Relaxed structures: In0.75Al0.25P/In0.3125Al0.6875As on In0.1875Ga0.8125As(001)

Each layer is strained to the substrate's lattice, and an alloy is one quasirandom cell.

Bulk In0.75Al0.25P, strained in its (001) plane (4 Al, 12 In and 16 P atoms), relaxed in r2SCAN+rVV10:
32
Lattice="8.1077 0 0 0 8.1077 0 0 0 11.6364" pbc="T T T"
In 4.069 0.021 0.697
In 8.092 0.023 0.692
Al 4.071 4.035 0.705
In 8.093 4.033 0.696
P 2.139 4.041 2.09
P 5.969 4.052 2.115
P 2.036 0.008 2.181
P 6.072 0 2.207
In 2.087 2.047 3.66
In 6.022 2.048 3.665
In 2.089 6.058 3.665
In 6.026 6.058 3.668
P 0 2.037 5.066
P 8.102 6.071 5.093
P 4.055 2.028 5.273
P 4.07 6.079 5.298
Al 4.07 0.016 6.582
In 8.085 0.016 6.577
Al 4.071 4.037 6.576
In 8.085 4.039 6.575
P 2.134 0 7.936
P 2.126 4.053 7.909
P 5.965 0.101 8.027
P 5.975 3.953 8.001
In 2.076 2.043 9.431
Al 6.028 2.045 9.428
In 2.082 6.065 9.427
In 6.028 6.066 9.424
P 8.006 2.029 10.762
P 4.156 2.13 10.906
P 0.002 6.082 10.853
P 4.056 5.979 10.998

Bulk In0.3125Al0.6875As, strained in its (001) plane (11 Al, 16 As and 5 In atoms), relaxed in r2SCAN+rVV10:
32
Lattice="8.1077 0 0 0 8.1077 0 0 0 11.7062" pbc="T T T"
In 0.009 4.089 0.736
Al 4.048 4.087 0.731
In 0.012 8.07 0.731
In 4.045 8.075 0.726
As 5.982 4.166 2.214
As 2.126 4.055 2.286
As 6.083 8.003 2.307
As 2.029 0.003 2.378
Al 2.041 2.046 3.737
In 6.068 2.052 3.736
Al 2.042 6.064 3.731
Al 6.068 6.061 3.733
As 4.066 6.079 5.147
As 8.097 6.065 5.126
As 0.096 2.036 5.236
As 3.956 2.029 5.257
Al 4.057 4.084 6.584
Al 8.103 4.081 6.584
Al 4.057 8.077 6.585
Al 8.103 8.075 6.584
As 2.028 4.164 7.935
As 6.067 0 8.021
As 6.078 4.053 8.001
As 2.037 8 7.956
In 2.048 2.04 9.435
Al 6.059 2.041 9.439
Al 2.044 6.067 9.436
Al 6.061 6.066 9.432
As 0.01 6.079 10.771
As 8.01 2.025 10.884
As 4.041 5.982 10.864
As 4.151 2.125 10.976

A superlattice of the two layers (20 Al, 24 As, 28 In and 24 P atoms), relaxed in r2SCAN:
96
Lattice="8.1077 0 0 0 8.1077 0 0 0 35.0191" pbc="T T T"
Al 4.028 4.077 0.744
In 0.029 8.077 0.713
In 4.03 8.081 0.697
In 0.027 4.079 0.769
P 5.963 4.062 2.104
P 2.15 4.091 2.174
P 2.044 8.076 2.236
P 6.069 8.101 2.167
In 6.019 2.041 3.637
In 2.092 2.041 3.663
In 6.021 6.068 3.66
In 2.094 6.069 3.757
P 8.1 2.038 5.047
P 8.077 6.073 5.112
P 4.065 2.026 5.263
P 4.098 6.082 5.325
Al 4.077 0.024 6.577
In 8.076 0.027 6.569
Al 4.078 4.031 6.572
In 8.077 4.03 6.57
P 2.134 0.003 7.91
P 2.126 4.051 7.891
P 5.963 0.105 8.012
P 5.974 3.948 7.993
In 2.081 2.038 9.406
Al 6.028 2.039 9.401
In 2.085 6.07 9.401
In 6.026 6.07 9.396
P 8.003 2.013 10.716
P 8.107 6.097 10.816
P 4.164 2.123 10.871
P 4.059 5.986 10.973
In 4.079 0.028 12.31
In 8.077 0.029 12.303
Al 4.079 4.028 12.29
In 8.079 4.027 12.252
P 2.12 4.014 13.62
P 5.982 4.045 13.692
P 2.032 0.03 13.769
P 6.07 0.006 13.842
In 2.063 2.073 15.244
In 2.063 6.03 15.157
In 6.042 2.074 15.281
In 6.041 6.031 15.263
P 0.013 2.054 16.706
P 0.037 6.05 16.652
P 4.037 2.135 16.834
P 4.008 5.97 16.781
In 0.041 8.087 18.14
In 0.037 4.073 18.208
Al 4.018 4.073 18.195
In 4.016 8.091 18.188
As 5.981 4.152 19.635
As 6.097 8.015 19.704
As 2.014 0.003 19.837
As 2.128 4.054 19.768
Al 6.07 6.066 21.126
Al 2.039 2.043 21.187
In 6.071 2.048 21.156
Al 2.039 6.067 21.178
As 8.084 6.068 22.538
As 4.08 6.082 22.555
As 0.089 2.035 22.66
As 3.965 2.027 22.677
Al 4.063 4.087 23.987
Al 8.098 4.085 23.987
Al 4.063 8.075 23.987
Al 8.098 8.073 23.987
As 2.027 4.166 25.324
As 2.037 7.998 25.339
As 6.068 -0.001 25.413
As 6.081 4.054 25.398
In 2.045 2.037 26.811
Al 6.065 2.036 26.817
Al 2.041 6.072 26.813
Al 6.067 6.071 26.811
As 0.01 6.094 28.144
As 4.044 5.986 28.217
As 8.01 2.009 28.261
As 4.155 2.12 28.334
In 0.007 4.089 29.783
Al 4.055 4.09 29.768
In 0.008 8.066 29.835
In 4.052 8.071 29.782
As 5.98 4.178 31.247
As 2.133 4.056 31.296
As 2.056 0.002 31.443
As 6.06 7.996 31.397
Al 2.065 2.071 32.758
In 6.046 2.077 32.776
Al 2.062 6.04 32.755
Al 6.046 6.037 32.802
As 0.012 6.048 34.096
As 0.109 2.051 34.189
As 4.04 5.964 34.206
As 3.944 2.14 34.297
